Relaxed crystal structures

NiO2 (Pnma), relaxed in r2SCAN+U:
{"group": "Pbnm", "cell": {"a": 4.254, "b": 9.081, "c": 2.793}, "sites": [["Ni", "4c", 0.0097, 0.1333, 0.25], ["O", "4c", 0.2343, 0.799, 0.25], ["O", "4c", 0.7779, 0.9588, 0.25]]}

ZnNi3O7 (R-3), relaxed in r2SCAN+U:
{"group": "R-3", "cell": {"a": 7.372, "c": 14.058}, "sites": [["Zn", "6c", 0, 0, 0.1249], ["Ni", "18f", 0.4264, 0.1405, -0.0003], ["O", "18f", 0.2643, 0.2109, 0.073], ["O", "18f", 0.5258, 0.6214, 0.0674], ["O", "6c", 0, 0, 0.2645]]}

Ni2O3 (C2/m), relaxed in r2SCAN+U:
{"group": "C2/m", "cell": {"a": 12.339, "b": 2.823, "c": 5.995, "beta": 104.19}, "sites": [["Ni", "2a", 0, 0, 0], ["Ni", "2c", 0, 0, 0.5], ["Ni", "4i", 0.6713, 0, 0.3315], ["O", "4i", 0.5169, 0, 0.2627], ["O", "4i", 0.1664, 0, 0.1303], ["O", "4i", 0.1718, 0, 0.5431]]}

Ni2O3 (C2/m), relaxed in HSE06:
{"group": "C2/m", "cell": {"a": 12.349, "b": 2.806, "c": 6.04, "beta": 104.59}, "sites": [["Ni", "2a", 0, 0, 0], ["Ni", "2c", 0, 0, 0.5], ["Ni", "4i", 0.671, 0, 0.3331], ["O", "4i", 0.5183, 0, 0.2637], ["O", "4i", 0.1657, 0, 0.1354], ["O", "4i", 0.1724, 0, 0.5412]]}

Ni2O3 (P2/m), relaxed in r2SCAN+U:
{"group": "P2/m", "cell": {"a": 12.393, "b": 2.822, "c": 5.96, "beta": 104.3}, "sites": [["Ni", "1a", 0, 0, 0], ["Ni", "1e", 0.5, 0.5, 0], ["Ni", "2n", 0.1576, 0.5, 0.3284], ["Ni", "2m", 0.3286, 0, 0.6587], ["Ni", "2m", 0.3293, 0, 0.1587], ["O", "2n", 0.3128, 0.5, 0.3978], ["O", "2n", 0.3451, 0.5, 0.9195], ["O", "2m", 0.1629, 0, 0.5312], ["O", "2m", 0.1551, 0, 0.116], ["O", "2n", 0.0038, 0.5, 0.2089], ["O", "2m", 0.5004, 0, 0.793]]}

Ni5O8 (P2/m), relaxed in r2SCAN+U:
{"group": "P2/m", "cell": {"a": 15.855, "b": 2.81, "c": 5.961, "beta": 90.64}, "sites": [["Ni", "1a", 0, 0, 0], ["Ni", "1d", 0.5, 0, 0], ["Ni", "2n", 0.1208, 0.5, 0.2432], ["Ni", "2m", 0.2403, 0, 0.496], ["Ni", "2n", 0.3698, 0.5, 0.7438], ["Ni", "2n", 0.3707, 0.5, 0.2434], ["O", "2m", 0.3578, 0, 0.491], ["O", "2m", 0.3826, 0, 0.9962], ["O", "2n", 0.2439, 0.5, 0.6968], ["O", "2n", 0.2389, 0.5, 0.2845], ["O", "2n", 0.0051, 0.5, 0.2061], ["O", "2m", 0.1237, 0, 0.4504], ["O", "2m", 0.1164, 0, 0.0371], ["O", "2n", 0.5001, 0.5, 0.7923]]}

Ni11O18 (C2/m), relaxed in r2SCAN+U:
{"group": "C2/m", "cell": {"a": 35.621, "b": 2.806, "c": 5.961, "beta": 94.11}, "sites": [["Ni", "2a", 0, 0, 0], ["Ni", "4i", 0.5581, 0, 0.7725], ["Ni", "4i", 0.5577, 0, 0.272], ["Ni", "4i", 0.1159, 0, 0.5534], ["Ni", "4i", 0.6692, 0, 0.3264], ["Ni", "4i", 0.223, 0, 0.1086], ["O", "4i", 0.0635, 0, 0.5224], ["O", "4i", 0.0524, 0, 0.0221], ["O", "4i", 0.6143, 0, 0.7536], ["O", "4i", 0.6165, 0, 0.3421], ["O", "4i", 0.168, 0, 0.5333], ["O", "4i", 0.1711, 0, 0.1212], ["O", "4i", 0.7209, 0, 0.3142], ["O", "4i", 0.7251, 0, 0.9038], ["O", "4i", 0.5, 0, 0.7921]]}

Ni9O14 (C2/m), relaxed in r2SCAN+U:
{"group": "C2/m", "cell": {"a": 28.082, "b": 2.815, "c": 5.958, "beta": 96.68}, "sites": [["Ni", "2a", 0, 0, 0], ["Ni", "4i", 0.5739, 0, 0.2932], ["Ni", "4i", 0.5735, 0, 0.7933], ["Ni", "4i", 0.1475, 0, 0.5771], ["Ni", "4i", 0.7157, 0, 0.8621], ["O", "4i", 0.0808, 0, 0.5494], ["O", "4i", 0.0667, 0, 0.0371], ["O", "4i", 0.6454, 0, 0.3753], ["O", "4i", 0.6485, 0, 0.789], ["O", "4i", 0.2138, 0, 0.6544], ["O", "4i", 0.2185, 0, 0.0699], ["O", "4i", 0.4999, 0, 0.2075]]}

Ni9O14 (P-1), relaxed in r2SCAN+U:
{"group": "P-1", "cell": {"a": 5.814, "b": 5.676, "c": 14.416, "alpha": 95.76, "beta": 98.05, "gamma": 90.12}, "sites": [["Ni", "1a", 0, 0, 0], ["Ni", "1c", 0, 0.5, 0], ["Ni", "2i", 0.2847, 0.2871, 0.1427], ["Ni", "2i", 0.2846, 0.7868, 0.1426], ["Ni", "2i", 0.7849, 0.2867, 0.1425], ["Ni", "2i", 0.5681, 0.0755, 0.2859], ["Ni", "2i", 0.5707, 0.5741, 0.2847], ["Ni", "2i", 0.857, 0.8601, 0.4268], ["Ni", "2i", 0.3496, 0.8458, 0.4247], ["Ni", "2i", 0.8707, 0.361, 0.4252], ["O", "2i", 0.2167, 0.2528, 0.0101], ["O", "2i", 0.2091, 0.7507, 0.0007], ["O", "2i", 0.0534, 0.0533, 0.131], ["O", "2i", 0.0538, 0.5136, 0.1309], ["O", "2i", 0.5161, 0.06, 0.1553], ["O", "2i", 0.5159, 0.5202, 0.1537], ["O", "2i", 0.3523, 0.3223, 0.2751], ["O", "2i", 0.3604, 0.8229, 0.2843], ["O", "2i", 0.7786, 0.3238, 0.2851], ["O", "2i", 0.7853, 0.8286, 0.2942], ["O", "2i", 0.6257, 0.6251, 0.4154], ["O", "2i", 0.6221, 0.0889, 0.4201], ["O", "2i", 0.0953, 0.089, 0.4412], ["O", "2i", 0.0834, 0.6371, 0.4338]]}

Ni9O14 (R3), relaxed in r2SCAN+U:
{"group": "R3", "cell": {"a": 12.782, "c": 13.363}, "sites": [["Ni", "3a", 0, 0, 0.338], ["Ni", "3a", 0, 0, 0.6593], ["Ni", "3a", 0, 0, 0.8564], ["Ni", "9b", 0.2847, 0.8575, 0.1469], ["Ni", "9b", 0.2849, 0.8576, 0.3434], ["Ni", "9b", 0.2862, 0.8578, 0.6587], ["Ni", "9b", 0.2883, 0.8494, 0.8543], ["Ni", "9b", 0.716, 0.1432, 0.1476], ["Ni", "9b", 0.7128, 0.143, 0.3442], ["Ni", "9b", 0.7141, 0.1428, 0.6607], ["Ni", "9b", 0.714, 0.1428, 0.8559], ["O", "9b", 0.0788, 0.9447, 0.2572], ["O", "9b", 0.3676, 0.8084, 0.2558], ["O", "9b", 0.6584, 0.6695, 0.2551], ["O", "9b", 0.9398, 0.5221, 0.2557], ["O", "9b", 0.2259, 0.3787, 0.2567], ["O", "9b", 0.5108, 0.2366, 0.2554], ["O", "9b", 0.7989, 0.0939, 0.2562], ["O", "9b", 0.9169, 0.0489, 0.747], ["O", "9b", 0.6309, 0.1921, 0.7459], ["O", "9b", 0.3456, 0.336, 0.7478], ["O", "9b", 0.0623, 0.4796, 0.7476], ["O", "9b", 0.7752, 0.6206, 0.7478], ["O", "9b", 0.489, 0.7614, 0.7433], ["O", "9b", 0.2048, 0.9066, 0.7466]]}
